Relaxed structures: C2/m CuAl(001) on Fm-3m Li2O(111)

3 cells of CuAl(001) on 8 of Li2O(111), with [110] along [10-1]; the film is strained by +4.2% and −4.7% in the plane and +0.1% along its normal. The learned potential PET-MAD placed the film on the substrate, for up to three pairs of terminations. DFT then relaxed up to 6 Å on each side of the interface, with the rest of the substrate held and the rest of the film rigid, and the same atoms of each slab alone.

The interface (45 Al, 45 Cu, 112 Li and 56 O atoms), relaxed in r2SCAN+rVV10:
258
Lattice="-6.4555 0 0 3.2277 -11.1812 0 0 0 48" pbc="T T F"
Li -3.226 -9.32 6.982
Li 0.002 -9.32 6.982
Li -1.612 -6.525 6.982
Li 1.616 -6.525 6.982
Li -3.226 -3.729 6.982
Li 0.002 -3.729 6.982
Li -4.84 -0.934 6.982
Li -1.612 -0.934 6.982
O -1.611 -8.387 7.609
O 1.616 -8.387 7.609
O -3.225 -5.592 7.609
O 0.003 -5.592 7.609
O -4.839 -2.796 7.609
O -1.611 -2.796 7.609
O -6.453 -0.001 7.609
O -3.225 -0.001 7.609
Li -1.61 -10.249 8.268
Li 1.618 -10.249 8.268
Li -3.223 -7.454 8.268
Li 0.004 -7.454 8.268
Li -4.837 -4.659 8.268
Li -1.61 -4.659 8.268
Li -3.223 -1.863 8.268
Li 0.004 -1.863 8.268
Li -1.613 -8.388 9.579
Li 1.614 -8.388 9.579
Li -3.227 -5.593 9.579
Li 0 -5.593 9.579
Li -4.841 -2.798 9.579
Li -1.613 -2.798 9.579
Li -3.227 -0.002 9.579
Li 0 -0.002 9.579
O -1.609 -10.25 10.236
O 1.619 -10.25 10.236
O -3.223 -7.455 10.236
O 0.005 -7.455 10.236
O -4.837 -4.659 10.236
O -1.609 -4.659 10.236
O -3.223 -1.864 10.236
O 0.005 -1.864 10.236
Li -3.227 -9.319 10.883
Li 0.001 -9.319 10.883
Li -1.613 -6.524 10.883
Li 1.615 -6.524 10.883
Li -3.227 -3.729 10.883
Li 0.001 -3.729 10.883
Li -4.84 -0.934 10.883
Li -1.613 -0.934 10.883
Li -1.614 -10.249 12.188
Li 1.614 -10.249 12.188
Li -3.228 -7.454 12.188
Li 0 -7.454 12.188
Li -4.842 -4.659 12.188
Li -1.614 -4.659 12.188
Li -3.228 -1.864 12.188
Li 0 -1.864 12.188
O -3.228 -9.318 12.847
O 0 -9.318 12.847
O -1.614 -6.522 12.847
O 1.614 -6.522 12.847
O -3.228 -3.727 12.847
O 0 -3.727 12.847
O -4.842 -0.932 12.847
O -1.614 -0.932 12.847
Li -1.614 -8.386 13.506
Li 1.614 -8.386 13.506
Li -3.228 -5.591 13.506
Li 0 -5.591 13.506
Li -4.842 -2.795 13.506
Li -1.614 -2.795 13.506
Li -3.228 0 13.506
Li 0 0 13.506
Li -3.228 -9.318 14.824
Li 0 -9.318 14.824
Li -1.614 -6.522 14.824
Li 1.614 -6.522 14.824
Li -3.228 -3.727 14.824
Li 0 -3.727 14.824
Li -4.842 -0.932 14.824
Li -1.614 -0.932 14.824
O -1.614 -8.386 15.483
O 1.614 -8.386 15.483
O -3.228 -5.591 15.483
O 0 -5.591 15.483
O -4.842 -2.795 15.483
O -1.614 -2.795 15.483
O -3.228 0 15.483
O 0 0 15.483
Li -1.614 -10.249 16.142
Li 1.614 -10.249 16.142
Li -3.228 -7.454 16.142
Li 0 -7.454 16.142
Li -4.842 -4.659 16.142
Li -1.614 -4.659 16.142
Li -3.228 -1.864 16.142
Li 0 -1.864 16.142
Li -1.614 -8.386 17.459
Li 1.614 -8.386 17.459
Li -3.228 -5.591 17.459
Li 0 -5.591 17.459
Li -4.842 -2.795 17.459
Li -1.614 -2.795 17.459
Li -3.228 0 17.459
Li 0 0 17.459
O -1.614 -10.249 18.118
O 1.614 -10.249 18.118
O -3.228 -7.454 18.118
O 0 -7.454 18.118
O -4.842 -4.659 18.118
O -1.614 -4.659 18.118
O -3.228 -1.864 18.118
O 0 -1.864 18.118
Li -3.228 -9.318 18.777
Li 0 -9.318 18.777
Li -1.614 -6.522 18.777
Li 1.614 -6.522 18.777
Li -3.228 -3.727 18.777
Li 0 -3.727 18.777
Li -4.842 -0.932 18.777
Li -1.614 -0.932 18.777
Li 1.627 -10.264 20.098
Li -1.616 -10.243 20.088
Li -0.008 -7.459 20.075
Li -3.214 -7.444 20.086
Li -4.849 -4.659 20.087
Li -1.614 -4.653 20.093
Li -3.229 -1.878 20.094
Li -0.003 -1.86 20.097
O -0.007 -9.321 20.723
O 1.608 -6.519 20.708
O -3.245 -3.708 20.742
O -1.596 -0.924 20.75
O -3.207 -9.329 20.77
O -1.614 -6.525 20.751
O 0.005 -3.74 20.774
O -4.851 -0.951 20.782
Li 1.639 -8.375 21.346
Li -1.619 -8.373 21.423
Li -3.222 -5.562 21.382
Li -0.022 -5.618 21.393
Li -4.867 -2.796 21.415
Li -1.607 -2.799 21.407
Li -6.412 -0.001 21.44
Li -3.251 -0.032 21.373
Li 0.124 -9.385 22.62
Li 1.632 -6.5 22.632
Li -3.243 -3.687 22.739
Li -1.637 -0.885 22.703
Li -3.283 -9.262 22.8
Li -1.688 -6.519 22.787
Li -0.035 -3.812 22.789
Li -4.774 -0.981 22.867
O 0.03 -11.155 23.304
O 1.604 -8.392 23.252
O -3.276 -5.568 23.288
O -1.628 -2.815 23.31
O 0.026 -5.659 23.414
O -1.651 -8.321 23.452
O -6.422 -0.023 23.532
O -4.84 -2.789 23.555
Li 0.073 -7.561 23.833
Li -1.538 -10.17 23.889
Li -0.14 -1.958 23.993
Li -4.779 -4.714 24.105
Li -1.784 -4.687 24.088
Li 1.501 -10.186 24.237
Li -3.514 -7.325 24.161
Li -3.013 -1.792 24.222
Cu -1.572 -7.872 25.584
Cu -6.116 -0.175 25.58
Cu 0.265 -6.177 25.743
Cu -4.935 -2.574 25.674
Cu -0.44 -3.916 26.007
Cu -0.84 -10.129 26.146
Al -3.095 -9.279 26.879
Al 0.607 -8.373 26.864
Al -1.901 -5.641 26.899
Cu -3.876 -6.991 26.994
Al -4.713 -4.695 27.023
Cu -2.736 -3.305 27.026
Al -0.807 -1.806 26.98
Cu 1.465 -10.719 27.067
Al -3.659 -1.048 27.111
Cu -1.665 -7.739 28.203
Cu -5.927 -0.199 28.201
Cu 0.474 -6.347 28.388
Cu -0.658 -3.966 28.433
Cu -4.928 -2.644 28.397
Cu -0.529 -10.058 28.53
Al -3.907 -7.021 29.526
Al 1.506 -10.738 29.58
Al -2.853 -3.269 29.574
Al -2.474 -9.474 29.796
Al -1.417 -5.804 29.802
Al -0.312 -1.985 29.813
Al 0.049 -8.22 30.072
Al 1.13 -4.535 30.073
Al -4.263 -0.779 30.076
Cu 2.122 -8.909 31.255
Cu -3.258 -5.181 31.255
Cu -2.182 -1.454 31.255
Cu -2.208 -7.532 31.395
Cu -1.132 -3.805 31.395
Cu -0.056 -0.078 31.395
Al 0.889 -10.544 32.619
Cu 0.009 -8.233 32.65
Al 1.965 -6.817 32.619
Cu 1.085 -4.506 32.65
Al -3.415 -3.09 32.619
Cu -4.294 -0.779 32.65
Al -1.949 -9.652 32.678
Al -0.874 -5.924 32.678
Al 0.202 -2.197 32.678
Cu 2.224 -8.936 33.902
Cu -3.155 -5.209 33.902
Cu -2.08 -1.482 33.902
Cu -2.107 -7.557 34.037
Cu -1.031 -3.83 34.037
Cu -6.411 -0.103 34.037
Al -0.027 -8.244 35.191
Al 1.049 -4.516 35.191
Al -4.331 -0.789 35.191
Al 1.404 -10.708 35.456
Al -3.976 -6.981 35.456
Al -2.9 -3.254 35.456
Al -2.545 -9.442 35.727
Al -1.469 -5.715 35.727
Al -0.393 -1.988 35.727
Cu -0.462 -10.129 36.87
Cu 0.614 -6.402 36.87
Cu -4.766 -2.675 36.87
Cu 1.662 -8.764 36.972
Cu -3.718 -5.037 36.972
Cu -2.642 -1.31 36.972
Cu -2.583 -9.462 38.209
Al -0.616 -8.047 38.246
Cu -1.507 -5.735 38.209
Al 0.46 -4.32 38.246
Cu -0.431 -2.008 38.209
Al -4.919 -0.593 38.246
Al 1.913 -10.879 38.285
Al -3.467 -7.152 38.285
Al -2.391 -3.425 38.285
Cu -0.394 -10.148 39.536
Cu 0.682 -6.421 39.536
Cu -4.698 -2.694 39.536
Cu 1.737 -8.79 39.605
Cu -3.642 -5.063 39.605
Cu -2.566 -1.336 39.605
Al -2.555 -9.47 40.732
Al -1.479 -5.743 40.732
Al -0.403 -2.016 40.732
Al 1.411 -10.72 41.22
Al -0.117 -8.201 41.209
Al -3.968 -6.993 41.22
Al 0.959 -4.474 41.209
Al -2.893 -3.265 41.22
Al -4.421 -0.747 41.209

The strained slab of C2/m CuAl(001) alone (45 Al and 45 Cu atoms), relaxed in r2SCAN+rVV10:
90
Lattice="-6.4555 0 0 3.2277 -11.1812 0 0 0 28.8" pbc="T T F"
Cu -1.555 -7.756 6.636
Cu -0.479 -4.028 6.636
Cu -5.86 -0.301 6.637
Cu -0.745 -10.033 6.686
Cu 0.33 -6.305 6.686
Cu -5.049 -2.578 6.686
Al -2.975 -9.34 7.741
Al -1.9 -5.613 7.739
Al -0.823 -1.886 7.741
Al 0.626 -8.434 7.806
Al -4.754 -4.707 7.806
Al -3.679 -0.979 7.808
Cu 1.527 -10.753 7.921
Cu -3.853 -7.026 7.922
Cu -2.777 -3.299 7.922
Cu -1.698 -7.709 9.186
Cu -0.622 -3.982 9.186
Cu -6.002 -0.255 9.187
Cu -0.595 -10.082 9.282
Cu 0.481 -6.355 9.281
Cu -4.899 -2.628 9.282
Al 1.455 -10.741 10.443
Al -3.925 -7.014 10.443
Al -2.849 -3.286 10.443
Al -2.495 -9.492 10.666
Al -1.42 -5.765 10.666
Al -0.344 -2.038 10.666
Al 0.043 -8.249 10.926
Al 1.119 -4.523 10.926
Al -4.26 -0.796 10.926
Cu 2.102 -8.917 12.114
Cu -3.277 -5.19 12.114
Cu -2.201 -1.463 12.114
Cu -2.228 -7.541 12.253
Cu -1.152 -3.814 12.253
Cu -0.076 -0.087 12.253
Al 0.869 -10.552 13.477
Al -1.969 -9.66 13.536
Cu -0.01 -8.241 13.508
Al 1.945 -6.825 13.477
Al -0.893 -5.933 13.536
Cu 1.065 -4.514 13.508
Al -3.434 -3.098 13.477
Al 0.183 -2.206 13.536
Cu -4.314 -0.787 13.508
Cu 2.205 -8.945 14.76
Cu -3.175 -5.218 14.76
Cu -2.099 -1.491 14.76
Cu -2.126 -7.566 14.896
Cu -1.05 -3.839 14.896
Cu 0.025 -0.112 14.896
Al -0.047 -8.252 16.05
Al 1.029 -4.525 16.05
Al -4.35 -0.798 16.05
Al 1.384 -10.717 16.314
Al -3.995 -6.99 16.314
Al -2.919 -3.263 16.314
Al -2.565 -9.45 16.585
Al -1.489 -5.723 16.585
Al -0.413 -1.996 16.585
Cu -0.482 -10.138 17.729
Cu 0.594 -6.41 17.729
Cu -4.785 -2.683 17.729
Cu 1.642 -8.772 17.831
Cu -3.737 -5.045 17.831
Cu -2.662 -1.318 17.831
Al 1.893 -10.888 19.143
Cu -2.602 -9.47 19.067
Al -0.635 -8.056 19.104
Al -3.486 -7.161 19.143
Cu -1.526 -5.743 19.067
Al 0.441 -4.329 19.104
Al -2.41 -3.434 19.143
Cu -0.45 -2.016 19.067
Al -4.939 -0.602 19.104
Cu -0.414 -10.157 20.394
Cu 0.662 -6.43 20.394
Cu -4.717 -2.703 20.394
Cu 1.718 -8.799 20.464
Cu -3.662 -5.072 20.464
Cu -2.586 -1.345 20.464
Al -2.575 -9.478 21.59
Al -1.499 -5.751 21.59
Al -0.423 -2.024 21.59
Al 1.392 -10.728 22.078
Al -0.137 -8.209 22.067
Al -3.988 -7.001 22.078
Al 0.939 -4.482 22.067
Al -2.912 -3.274 22.078
Al -4.44 -0.755 22.067
